Relaxed structures: GaLa on amorphous ZrO2

The learned potential PET-MAD made the oxide and the electrode by melting and quenching. DFT then relaxed the atoms toward forces of 0.1 eV/Å.

A periodic stack of oxide and electrode (Ga22La21O84Zr42), relaxed in r2SCAN:
169
Lattice="10.5 0 0 0 10.5 0 0 0 25.089" pbc="T T T"
Zr 3.535 10.153 0.128
Zr 3.241 3.2 0.174
Zr 0.853 6.249 0.247
O 7.923 8.207 0.447
Zr 9.419 9.761 0.732
Zr 9.7 2.959 0.775
O 0.154 7.998 0.906
O 4.931 8.594 1.145
Zr 6.601 1.406 1.178
O 5.058 3.14 1.276
O 0.064 4.714 1.328
O 10.355 1.131 1.372
O 3.012 1.265 1.353
O 7.778 3.265 1.493
Zr 6.404 4.823 1.73
O 4.724 6.108 1.678
O 7.613 10.249 1.863
O 2.455 9.348 2.026
O 2.597 3.694 2.084
O 1.943 6.467 2.126
Zr 6.825 8.398 2.196
Zr 1.401 0.601 2.554
Zr 3.624 7.67 2.61
O 7.436 6.343 2.666
Zr 0.703 8.194 2.951
O 5.665 1.364 3.068
Zr 1.188 4.688 3.239
Zr 4.071 2.854 3.31
O 10.484 3.078 3.566
O 5.678 4.244 3.663
O 5.264 7.933 3.711
O 10.496 6.337 3.839
O 2.61 1.488 4.016
O 7.561 8.779 4.125
O 8.383 1.174 4.237
O 2.467 7.926 4.345
O 0.714 10.034 4.257
Zr 8.633 6.896 4.357
O 2.736 4.273 4.53
Zr 9.288 9.883 4.923
Zr 6.421 1.109 4.961
O 8.554 4.774 5.164
Zr 9.345 2.786 5.264
O 4.793 10.191 5.306
O 4.69 2.254 5.41
Zr 6.441 4.624 5.522
Zr 5.967 8.511 5.549
Zr 3.154 0.818 5.806
O 6.881 6.636 5.853
O 7.184 2.723 5.972
O 9.389 8.16 6.136
O 7.25 10.075 6.215
Zr 2.482 7.908 6.345
O 0.354 3.692 6.419
O 9.791 1.067 6.534
Zr 2.54 4.276 6.601
O 4.691 4.711 6.606
O 1.618 6.128 6.592
O 4.397 7.675 6.61
O 2.342 9.832 6.987
O 2.635 2.233 7.191
La 9.801 5.954 7.185
La 5.261 2.668 8.115
La 8.453 9.741 8.265
La 0.243 2.291 8.396
La 5.345 6.363 8.354
Ga 7.822 4.279 9.1
Ga 2.77 4.709 9.417
La 2.615 10.157 9.377
Ga 5.69 10.473 9.78
Ga 2.727 7.131 9.874
Ga 0.078 7.848 9.857
Ga 7.888 6.904 10.232
Ga 7.584 2.056 10.415
Ga 3.329 2.753 10.72
La 10.361 4.753 10.788
Ga 10.256 10.243 10.951
Ga 7.71 10.06 11.49
Ga 1.341 1.819 11.787
La 6.279 4.592 11.981
Ga 1.657 7.721 12.022
La 5.079 8.182 11.967
La 5.124 1.298 12.575
La 9.262 7.799 13.057
Ga 1.52 10.117 13.074
La 2.151 4.668 13.168
La 9.233 1.713 13.425
Ga 9.337 4.741 13.774
Ga 7.258 9.994 14.249
Ga 4.513 6.081 14.462
Ga 4.664 3.4 14.829
Ga 6.402 7.688 14.892
Ga 4.76 9.863 14.936
Ga 10.324 9.963 15.205
La 2.226 8.037 15.342
Ga 10.369 6.073 15.616
La 2.421 1.223 15.672
Ga 10.098 3.506 15.99
La 7.205 4.997 16.121
La 6.357 1.574 16.754
La 2.628 4.707 16.755
La 8.788 8.286 17.151
La 5.102 8.058 17.697
O 6.514 3.665 18.042
O 2.687 7.947 17.953
La 10.1 1.265 18.054
O 2.004 0.396 18.341
O 4.291 5.66 18.256
Zr 10.086 5.437 18.425
O 7.877 5.93 18.418
O 5.418 10.491 18.427
O 10.357 7.529 18.706
O 2.915 2.949 18.764
O 7.782 1.562 18.912
O 7.162 8.483 18.973
Zr 1.198 8.992 19.025
O 1.566 5.328 19.086
Zr 3.813 0.975 19.243
Zr 4.861 3.858 19.192
O 10.269 3.224 19.472
Zr 8.072 3.744 19.497
O 9.386 10.008 19.55
Zr 3.081 6.678 19.694
Zr 7.05 10.387 19.768
Zr 1.635 3.527 20.208
O 5.132 7.405 20.236
Zr 7.348 6.683 20.263
O 6.26 4.798 20.546
O 9.232 5.586 20.517
O 4.925 2.281 20.563
O 3.34 4.783 20.785
O 5.228 10.25 21.071
O 0.99 9.244 21.247
O 2.498 1.774 21.42
O 8.055 8.231 21.546
O 8.317 3.413 21.64
Zr 9.509 9.725 21.553
O 7.731 0.381 21.664
O 2.889 7.438 21.735
Zr 4.777 8.404 21.992
O 0.997 4.111 22.139
O 10.092 1.06 22.414
Zr 4.539 1.385 22.352
Zr 9.537 4.9 22.491
O 7.524 5.91 22.454
Zr 5.965 4.517 22.709
Zr 2.738 5.398 22.669
O 4.687 6.179 22.829
Zr 8.202 1.859 22.972
O 3.576 9.799 22.955
O 6.211 2.441 23.085
Zr 1.617 8.59 23.084
Zr 1.37 1.578 23.203
O 4.023 3.725 23.19
O 1.067 6.581 23.25
O 9.728 8.891 23.52
Zr 8.083 7.566 23.642
O 5.984 8.126 23.621
O 3.319 1.513 24.001
O 9.245 3.424 23.953
O 9.39 6.08 24.2
O 1.403 10.301 24.294
O 1.216 2.842 24.727
O 2.966 7.965 24.66
O 6.198 5.246 24.751
O 2.79 5.285 24.789
O 8.296 1.171 24.904
Zr 4.743 6.853 24.851
O 5.39 0.478 25.058

A periodic stack of oxide and electrode (Ga22La21O84Zr42), relaxed in r2SCAN:
169
Lattice="10.5 0 0 0 10.5 0 0 0 25.7201" pbc="T T T"
Zr 1.756 3.384 0.206
O 5.633 10.018 0.316
Zr 6.907 1.241 0.366
O 2.871 1.67 0.56
Zr 9.126 3.597 0.796
O 0.221 5.005 0.808
O 2.679 6.76 1.058
Zr 9.059 9.128 1.12
O 0.16 2.344 1.315
O 0.039 7.523 1.33
O 5.506 5.03 1.476
Zr 1.827 8.757 1.655
O 8.158 5.324 1.788
O 7.584 2.817 1.877
O 2.794 3.78 1.931
O 0.25 10.066 1.88
O 8.22 0.313 2.043
O 5.47 1.607 2.056
Zr 3.677 5.6 2.363
O 3.096 10.333 2.461
Zr 3.561 1.845 2.603
O 8.464 7.981 2.746
Zr 9.817 6.203 2.801
Zr 10.497 1.216 3.115
Zr 6.661 4.397 3.096
O 4.621 7.227 3.148
O 6.004 9.665 3.409
Zr 7.04 0.957 3.53
O 10.272 4.331 3.496
O 2.059 8.204 3.493
O 1.698 2.106 3.81
O 4.756 4.323 3.889
Zr 4.072 9.084 3.938
O 8.956 1.892 4.122
O 2.642 5.71 4.282
O 6.848 6.05 4.251
Zr 7.208 8.212 4.36
O 4.218 1.333 4.586
O 6.724 2.827 4.569
O 10.437 6.771 4.583
Zr 1.218 4.171 4.936
O 0.412 0.106 4.984
O 7.878 10.173 4.955
Zr 4.622 6.257 5.102
Zr 1.839 7.503 5.392
O 5.489 8.137 5.529
Zr 2.245 1.004 5.677
O 2.951 9.54 5.701
Zr 4.951 2.895 5.876
Zr 8.536 2.872 5.946
O 2.85 3.252 5.885
O 8.496 7.926 5.928
O 0.152 2.914 6.163
Zr 9.453 9.799 6.269
O 8.532 4.861 6.481
O 1.045 5.552 6.516
O 4.995 4.828 6.666
O 3.376 6.921 6.714
Zr 9.697 6.511 6.816
O 0.451 8.318 6.844
O 8.87 1.168 7.089
O 6.722 2.774 7.084
La 4.527 8.863 7.574
La 2.899 4.955 8.029
La 6.743 4.969 8.287
Ga 3.626 1.298 8.356
La 0.267 1.913 8.44
La 7.084 1.18 8.809
Ga 7.742 8.601 8.861
La 1 8.895 9.162
Ga 9.131 6.692 9.807
Ga 9.243 3.892 9.877
Ga 5.032 2.969 10.219
Ga 3.525 7.453 10.228
Ga 2.515 2.627 10.415
Ga 8.849 10.025 10.761
Ga 4.544 5.346 11.082
La 1.051 5.355 11.142
La 4.192 0.001 11.301
La 6.652 7.681 11.844
Ga 10.193 8.282 12.101
La 7.395 3.806 12.161
La 0.333 1.482 12.359
La 4.006 3.219 13.413
La 2.719 7.278 13.412
La 8.025 0.237 13.846
Ga 2.759 0.196 14.039
Ga 1.132 4.285 14.015
Ga 0.496 9.456 14.264
Ga 4.933 9.524 14.338
La 9.544 6.483 14.711
Ga 9.57 3.111 14.876
Ga 6.206 5.321 15.033
Ga 6.994 2.825 15.301
Ga 1.614 1.932 15.484
Ga 4.174 6.551 16.144
La 6.912 8.142 16.145
Ga 9.788 9.139 16.362
La 2.377 9.123 16.842
La 4.713 1.551 16.94
Ga 8.246 4.444 16.927
La 1.457 4.519 17.196
La 9.229 1.421 17.849
Ga 1.782 1.706 18.129
O 7.234 8.434 18.424
O 4.251 9.99 18.468
Zr 9.467 8.341 18.875
O 5.297 2.709 19.03
O 0.355 5.671 18.969
La 6.059 5.911 19.008
O 3.058 5.002 19.166
O 1.176 8.464 19.191
Zr 5.882 9.487 19.523
O 9.213 10.216 19.55
Zr 1.988 6.622 19.774
O 8.64 2.538 19.911
Zr 9.337 4.535 19.895
O 8.498 6.526 19.898
Zr 3.589 3.215 20.009
Zr 2.6 9.928 20.054
O 3.484 7.89 20.357
O 6.769 0.575 20.462
O 2.62 1.415 20.624
Zr 6.728 3.012 20.57
O 6.142 7.765 20.704
O 5.242 4.695 20.908
O 4.525 9.976 21.192
Zr 8.667 0.212 21.476
O 1.271 6.523 21.608
O 10.411 3.938 21.717
O 9.283 8.628 21.672
O 1.207 10.038 21.686
O 4.929 2.464 21.789
O 7.968 4.638 21.759
O 2.606 3.658 21.94
Zr 8.084 6.872 21.887
Zr 4.603 7.978 22.12
Zr 1.493 1.544 22.274
O 7.457 2.04 22.372
Zr 5.669 0.697 22.511
O 9.93 1.411 22.541
Zr 0.634 8.246 22.844
O 7.285 9.959 22.85
Zr 1.302 4.87 22.892
Zr 4.542 4.205 22.992
O 3.972 6.18 22.976
O 9.683 6.485 23.108
Zr 8.89 3.254 23.161
O 6.593 7.302 23.161
O 2.671 8.317 23.16
O 2.791 1.052 23.613
O 4.897 9.472 23.627
O 0.383 3.46 24.228
O 5.957 4.492 24.309
O 1.355 6.383 24.343
O 5.512 1.493 24.47
O 2.948 4.242 24.496
Zr 6.657 8.849 24.62
O 10.381 8.58 24.662
Zr 3.242 7.172 24.812
O 8.559 4.93 24.896
O 8.303 2.388 25.064
Zr 3.869 0.273 25.176
Zr 9.958 6.511 25.185
O 5.26 7.21 25.375
O 8.066 10.146 25.372
O 2.876 9.062 25.644
Zr 6.658 5.759 25.65
O 8.016 7.5 25.663

A periodic stack of oxide and electrode (Ga22La21O84Zr42), relaxed in r2SCAN:
169
Lattice="10.5 0 0 0 10.5 0 0 0 25.3363" pbc="T T T"
Zr 3.944 3.979 0.058
Zr 7.613 2.308 0.157
O 9.524 3.221 0.155
O 1.533 8.04 0.328
O 9.473 8.923 0.717
O 0.814 0.715 0.805
O 8.47 0.663 1.12
O 7.756 5.902 1.241
O 5.924 0.386 1.255
O 0.051 5.827 1.285
O 3.345 10.28 1.375
O 3.592 5.48 1.473
O 4.323 8.05 1.522
O 1.374 3.387 1.632
Zr 5.554 6.533 1.686
O 6.918 8.37 1.709
O 7.249 3.205 1.944
Zr 2.487 1.594 2.112
O 4.046 3.086 2.059
Zr 9.797 4.02 2.09
Zr 9.084 7.263 2.051
Zr 2.171 8.562 2.22
Zr 9.963 0.063 2.39
Zr 5.245 9.503 2.659
O 0.189 8.541 2.862
Zr 5.752 2.343 3.018
Zr 2.404 4.771 2.975
O 10.056 2.108 3.087
O 1.598 0.061 3.213
O 2.241 6.823 3.313
O 4.376 0.833 3.495
O 5.397 6.78 3.717
O 0.456 4.548 3.894
O 3.601 8.951 3.9
O 8.447 7.218 3.964
O 2.378 2.546 4.097
O 9.156 10.174 4.256
O 7.225 1.787 4.381
O 6.316 9.379 4.465
O 5.366 3.498 4.579
O 3.304 5.075 4.775
Zr 0.443 2.603 4.921
Zr 9.405 5.603 4.926
Zr 2.84 0.184 4.977
Zr 3.451 7.137 5.05
Zr 6.77 7.464 5.194
Zr 7.639 0.123 5.52
O 0.87 0.756 5.725
O 7.444 5.469 5.716
Zr 7.046 3.39 5.801
O 9.257 3.563 5.762
Zr 10.341 9.129 5.754
Zr 3.628 3.394 6.006
O 0.034 6.901 5.999
O 2.212 8.906 5.967
O 3.809 1.317 6.312
O 5.071 7.288 6.345
O 8.182 8.591 6.352
O 1.543 3.507 6.472
O 7.439 1.674 6.962
O 5.438 3.74 7.125
La 1.151 5.408 7.719
O 0.106 9.547 7.707
La 9.88 1.456 7.968
La 5.049 5.92 8.304
La 2.38 9.415 8.424
La 5.715 1.832 8.702
La 8.697 8.611 8.821
Ga 2.598 2.016 9.527
Ga 5.762 9.332 9.733
Ga 2.449 6.722 10.139
Ga 0.867 3.638 10.357
Ga 8.731 2.968 10.489
Ga 7.973 0.513 10.649
Ga 6.744 4.473 10.676
Ga 0.618 8.361 10.814
Ga 3.831 0.128 11.137
Ga 7.033 7.221 11.143
Ga 4.529 7.59 11.245
La 3.739 4.373 11.716
La 9.756 5.785 11.681
La 0.66 0.932 11.798
Ga 5.979 1.931 11.826
Ga 1.066 3.872 13.138
La 9.169 9.056 13.18
La 6.093 9.674 13.218
La 2.339 7.979 13.38
La 8.113 3.162 13.737
La 3.56 1.676 13.891
La 6.114 6.533 14.259
Ga 1.142 10.366 14.833
Ga 9.296 6.228 14.929
Ga 0.409 2.281 15.027
Ga 5.419 3.622 15.223
Ga 9.161 0.502 15.773
Ga 3.802 9.738 15.763
La 1.998 4.822 15.926
Ga 8.003 8.615 15.995
Ga 3.54 7.335 16.327
La 0.527 8.255 16.979
La 6.184 0.856 17.138
La 8.463 3.691 17.311
La 2.213 1.457 17.634
La 6.194 6.857 17.713
O 1.167 5.931 18.072
O 6.399 3.061 18.218
Ga 9.177 0.935 18.377
O 3.342 3.989 18.358
O 1.941 9.682 18.576
O 6.085 9.355 18.651
O 4.359 1.185 18.783
Zr 4.009 9.37 18.828
Zr 3.049 5.942 19.028
O 9.952 8.056 19.155
Zr 8.036 9.122 19.332
Zr 4.814 3.073 19.478
O 9.389 4.409 19.456
O 4.549 7.403 19.522
O 6.861 5.787 19.753
Zr 0.136 6.18 19.821
Zr 0.394 10.011 19.975
O 1.647 1.392 20.095
Zr 0.039 2.701 20.301
O 1.87 7.257 20.427
O 1.298 4.514 20.63
O 4.037 5.159 20.762
O 3.809 9.837 21.008
O 6.298 3.482 21.076
Zr 8.005 4.587 21.078
Zr 5.533 6.547 21.203
O 9.136 9.456 21.161
O 3.841 2.551 21.276
O 9.322 6.284 21.335
O 6.862 8.322 21.351
O 6.763 0.68 21.609
O 9.039 2.827 21.666
O 1.251 9.842 21.771
Zr 2.634 0.932 21.953
Zr 8.748 0.723 22.244
Zr 2.649 4.33 22.246
Zr 2.385 8.137 22.227
Zr 5.505 9.651 22.23
O 4.415 7.762 22.407
O 7.058 5.898 22.459
O 1.609 2.587 22.723
Zr 8.706 7.725 22.675
Zr 5.74 2.552 22.814
O 4.479 0.92 23.031
O 2.198 6.241 22.974
O 4.364 4.039 23.342
O 0.413 7.973 23.319
O 10.367 1.056 23.73
O 8.903 9.572 23.654
O 7.326 3.642 23.801
O 2.514 10.02 23.836
O 7.345 0.979 24.025
O 9.475 5.975 24.014
O 7.466 7.638 24.313
O 5.604 9.494 24.279
O 1.887 4.405 24.547
Zr 0.441 9.703 24.514
Zr 7.484 5.556 24.55
Zr 0.848 6.316 24.677
Zr 0.869 2.493 24.792
Zr 4.359 0.445 25.071
O 5.398 2.401 25.052
O 2.879 2.033 25.294
O 5.579 5.334 25.329
Zr 7.497 9.584 25.325

A periodic stack of oxide and electrode (Ga22La21O84Zr42), relaxed in r2SCAN:
169
Lattice="10.5 0 0 0 10.5 0 0 0 25.174" pbc="T T T"
Zr 7.546 5.415 0.097
Zr 6.729 2.098 0.338
Zr 3.976 6.431 0.266
O 8.447 3.217 0.386
Zr 3.891 9.89 0.411
O 2.118 5.943 0.681
O 7.817 0.06 0.761
O 5.055 1.246 1.202
O 10.264 1.548 1.246
O 8.15 7.496 1.345
O 0.142 4.066 1.376
O 3.432 8.149 1.444
O 2.625 0.516 1.682
O 5.731 9.138 1.683
O 10.356 9.452 1.753
O 2.859 3.682 1.875
O 0.22 6.794 2.003
O 7.733 4.874 2.074
O 5.037 6.123 2.06
O 7.37 1.99 2.52
Zr 9.038 3.202 2.513
Zr 1.468 5.085 2.456
Zr 3.774 2.171 2.623
Zr 6.817 0.024 2.792
Zr 0.844 0.529 2.76
Zr 9.348 8.003 2.938
Zr 4.662 7.926 3.065
Zr 6.322 5.228 3.494
O 5.128 3.587 3.629
O 10.289 4.437 3.746
O 8.431 9.811 3.709
O 5.244 1.022 3.926
O 10.034 1.812 3.882
O 2.256 1.714 3.988
O 7.795 6.826 4.136
O 3.234 8.915 4.103
O 5.938 9.079 4.266
O 2.281 4.665 4.426
O 0.48 9.793 4.351
O 7.734 4.034 4.56
O 5.17 6.539 4.69
O 10.411 7.141 4.68
Zr 0.936 3.093 5.023
Zr 6.161 2.57 5.217
Zr 9.183 5.54 5.234
Zr 4.433 10.134 5.334
Zr 1.518 8.298 5.361
Zr 9.455 0.243 5.542
O 7.684 1.39 5.918
Zr 3.723 5.188 5.91
Zr 6.784 7.795 5.928
O 5.551 4.175 6.261
O 10.278 4.284 6.332
O 2.665 6.902 6.284
O 0.353 1.543 6.396
O 4.903 1.333 6.5
O 2.793 9.777 6.504
O 8.233 9.304 6.608
O 8.114 6.406 6.791
O 5.405 9.128 6.799
La 2.678 1.366 7.582
La 6.716 0.364 7.953
La 3.646 8.009 8.19
La 0.206 3.344 8.33
La 6.564 5.201 8.295
La 9.515 8.174 8.387
Ga 3.377 4.473 8.715
Ga 1.613 5.754 9.94
Ga 6.598 8.081 9.876
Ga 1.241 10.292 9.982
Ga 9.437 0.949 10.078
Ga 4.875 2.808 10.112
Ga 9.698 5.449 10.089
Ga 3.605 0.529 10.526
Ga 1.909 7.96 10.999
Ga 4.517 8.649 11.212
La 7.891 3.451 11.311
Ga 7.893 6.511 11.319
La 6.508 0.261 11.617
La 4.305 5.695 11.675
La 1.454 2.653 11.769
La 9.658 9.073 12.107
Ga 9.213 1.363 12.97
La 0.24 6.04 13.189
La 4.994 2.591 13.506
La 2.861 9.54 13.56
La 6.827 7.513 13.96
Ga 2.807 4.459 14.223
Ga 7.447 4.49 14.335
Ga 9.755 3.351 14.419
Ga 5.718 10.282 14.629
Ga 0.285 0.483 14.715
Ga 3.967 6.803 14.652
Ga 9.521 8.605 15.127
Ga 3.953 0.945 15.881
Ga 1.982 6.194 15.91
La 8.049 1.092 16.177
La 1.568 2.686 16.597
La 5.262 4.578 16.661
La 9.324 5.825 16.722
La 1.329 9.123 16.989
Ga 7.885 8.636 17.078
La 4.775 8.483 17.262
O 7.525 4.989 18.063
O 5.177 6.312 18.317
O 0.262 2.643 18.544
O 7.621 1.606 18.583
O 5.386 3.336 18.836
O 2.665 4.285 18.774
O 0.107 6.101 18.827
O 2.531 1.224 18.94
O 2.924 7.908 19.023
O 5.162 9.914 19.124
Zr 6.996 6.764 19.322
O 1.012 9.598 19.291
Zr 7.385 3.466 19.391
Zr 7.137 10.18 19.373
Zr 3.702 2.744 19.748
Zr 0.692 4.37 19.704
Zr 3.68 6.038 19.79
Zr 0.579 1.079 19.928
Zr 3.168 9.921 20.033
Zr 1.061 7.534 20.147
O 7.884 8.441 20.309
O 7.972 5.486 20.517
O 9.188 3.224 20.628
O 9.251 0.356 20.694
O 5.463 6.704 20.837
O 1.607 2.799 21.001
O 3.978 1.232 21.125
O 3.948 4.306 21.244
O 6.65 3.144 21.326
O 6.793 0.269 21.431
O 0.277 5.485 21.517
O 2.815 7.052 21.503
O 1.654 0.177 21.59
O 0.127 8.35 21.82
O 4.292 9.196 21.837
Zr 8.233 1.76 21.962
Zr 8.797 9.137 22.062
Zr 8.923 4.874 22.167
Zr 2.198 5.223 22.392
Zr 5.17 0.542 22.686
Zr 5.231 7.508 22.679
Zr 2.27 1.791 22.81
Zr 2.184 8.765 22.79
Zr 5.465 3.923 22.916
O 7.068 8.321 22.917
O 9.286 3.117 23.127
O 7.138 5.168 23.174
O 8.889 0.292 23.298
O 4.198 2.39 23.358
O 6.69 1.914 23.51
O 4.232 5.591 23.459
O 1.473 6.782 23.565
O 1.619 3.687 23.66
O 3.182 0.096 23.751
O 0.738 1.313 24.095
O 3.784 8.071 24.155
O 9.18 8.511 24.347
O 9.454 5.625 24.379
O 5.628 9.974 24.378
O 1.127 9.087 24.647
Zr 10.486 3.095 24.788
O 6.095 6.941 24.858
Zr 10.048 10.369 25.038
O 5.929 3.98 25.128
Zr 0.302 7.161 25.1
Zr 7.204 8.729 25.069

A periodic stack of oxide and electrode (Ga22La21O84Zr42), relaxed in r2SCAN:
169
Lattice="10.5 0 0 0 10.5 0 0 0 25.3241" pbc="T T T"
Zr 9.397 0.241 0.119
O 0.19 9.185 0.124
Zr 1.898 2.566 0.159
Zr 1.766 8.049 0.165
Zr 9.56 5.579 0.545
Zr 7.324 2.925 0.587
O 3.125 4.078 0.667
O 5.548 9.695 0.85
O 3.304 1.17 0.878
O 0.472 3.971 1.035
O 0.776 6.504 1.052
O 3.498 6.563 1.069
O 0.565 1.233 1.202
O 6.178 7.149 1.266
O 8.18 9.322 1.427
O 2.834 9.109 1.489
O 8.449 1.399 1.692
O 8.483 4.252 1.744
O 5.802 4.45 1.671
O 5.944 1.913 1.781
Zr 2.04 5.129 2.108
O 8.868 6.709 2.147
Zr 4.545 8.059 2.12
Zr 6.755 0.128 2.368
Zr 2.158 0.448 2.459
Zr 10.184 2.695 2.628
Zr 7.069 5.908 2.781
Zr 9.076 8.467 3.118
O 0.47 9.091 3.211
Zr 5.273 3.164 3.308
O 3.533 4.351 3.392
O 3.639 1.755 3.474
O 2.45 6.635 3.596
O 5.203 6.71 3.618
O 5.437 9.386 3.571
O 0.668 4.308 3.762
O 8.073 10.067 3.924
O 0.929 1.435 3.96
O 2.891 9.779 4.015
O 6.777 4.392 4.134
O 6.15 1.408 4.241
O 7.6 7.414 4.226
O 9.001 2.48 4.256
Zr 2.249 3.005 4.545
Zr 1.66 8.192 4.625
Zr 4.364 0.374 4.882
Zr 3.911 5.738 5.032
Zr 8.008 1.182 5.218
O 10.47 7.055 5.215
Zr 5.972 8.062 5.357
O 4.705 3.622 5.49
O 3.694 7.749 5.703
Zr 0.109 5.078 5.815
O 2.311 4.83 5.874
O 2.872 1.327 6.033
O 5.705 6.102 6.225
Zr 0.687 0.877 6.332
O 0.657 2.955 6.278
Zr 6.686 4.174 6.262
O 1.161 9.307 6.264
O 5.584 9.997 6.273
O 8.727 4.652 6.384
O 9.244 0.163 6.463
O 7.277 2.284 6.834
La 9.691 8.412 7.455
La 3.193 9.483 7.607
La 2.867 3.181 7.859
La 6.568 0.396 8.339
La 9.388 3.329 8.453
La 5.677 6.584 8.617
Ga 0.806 5.963 8.73
Ga 0.927 0.659 9.032
Ga 5.974 3.837 9.776
Ga 8.742 6.073 9.935
Ga 7.678 8.634 10.075
Ga 3.637 0.87 10.205
Ga 2.898 5.255 10.32
Ga 4.85 9.05 10.355
Ga 1.376 2.533 10.665
La 1.73 8.443 10.702
Ga 6.095 1.641 11.159
La 9.218 0.573 11.506
La 5.844 6.546 11.861
Ga 9.208 7.697 11.926
La 0.209 4.941 12.132
Ga 1.97 0.637 12.435
La 7.682 4.032 12.656
La 3.76 3.18 12.782
Ga 2.76 6.435 12.927
Ga 6.435 1.327 13.716
La 4.459 9.09 13.679
La 0.73 8.855 14.059
Ga 0.709 2.377 14.527
La 8.024 8.722 14.558
Ga 8.861 1.34 14.672
Ga 2.925 1.149 14.928
Ga 1.455 4.816 14.921
Ga 6.634 6.034 14.915
Ga 3.999 5.666 15.019
Ga 5.825 3.593 15.274
Ga 3.013 9.573 16.235
La 8.823 4.009 16.467
La 5.8 0.777 16.679
La 1.185 7.145 16.953
La 0.05 0.432 17.232
La 3.269 3.494 17.218
La 5.105 7.404 17.497
O 1.857 1.122 18.568
O 10.085 6.566 18.601
O 2.873 7.517 18.701
O 6.44 1.093 18.892
O 9.969 2.766 18.907
O 0.656 9.17 18.932
O 4.457 5.038 18.961
Zr 2.808 9.678 19.011
O 7.941 4.215 19.065
O 1.622 4.538 19.065
O 6.554 6.851 19.354
O 4.927 9.335 19.446
Zr 7.984 2.136 19.6
Zr 9.885 4.88 19.652
Zr 1.349 2.551 19.837
Zr 6.218 4.931 19.937
Zr 2.916 5.968 20.027
Zr 10.104 7.988 20.149
O 8.332 8.899 20.313
Zr 5.015 0.904 20.431
O 3.404 2.458 20.353
O 6.243 2.844 20.696
Zr 6.272 8.399 20.68
O 1.165 6.694 20.983
O 9.041 6.167 21.141
O 2.901 10.099 21.105
O 4.327 7.242 21.175
O 8.914 1.337 21.298
O 0.18 3.976 21.321
O 6.574 10.352 21.431
O 1.221 1.721 21.698
O 2.805 4.781 21.727
O 6.237 5.213 21.905
O 10.455 9.115 21.886
Zr 8.49 9.994 22.161
Zr 3.072 2.811 22.389
O 8.197 3.665 22.431
O 4.757 1.583 22.485
O 7.204 7.859 22.591
Zr 1.487 10.334 22.551
Zr 1.096 5.464 22.663
Zr 9.883 2.622 22.838
Zr 6.202 3.183 22.842
Zr 7.983 5.868 22.892
Zr 3.916 7.794 23.035
O 10.223 0.616 23.505
O 1.336 3.498 23.641
O 4.393 3.891 23.688
O 5.122 9.346 23.656
O 2.657 1.291 23.849
O 9.894 5.295 23.793
O 2.28 6.662 23.826
O 2.529 9.155 23.845
O 5.215 6.822 24.183
O 7.965 9.899 24.165
O 6.213 1.79 24.504
O 6.816 4.467 24.527
Zr 4.574 0.583 24.575
O 8.987 2.398 24.733
O 8.195 6.831 24.78
Zr 6.758 8.312 24.812
Zr 4.794 5.158 25.309
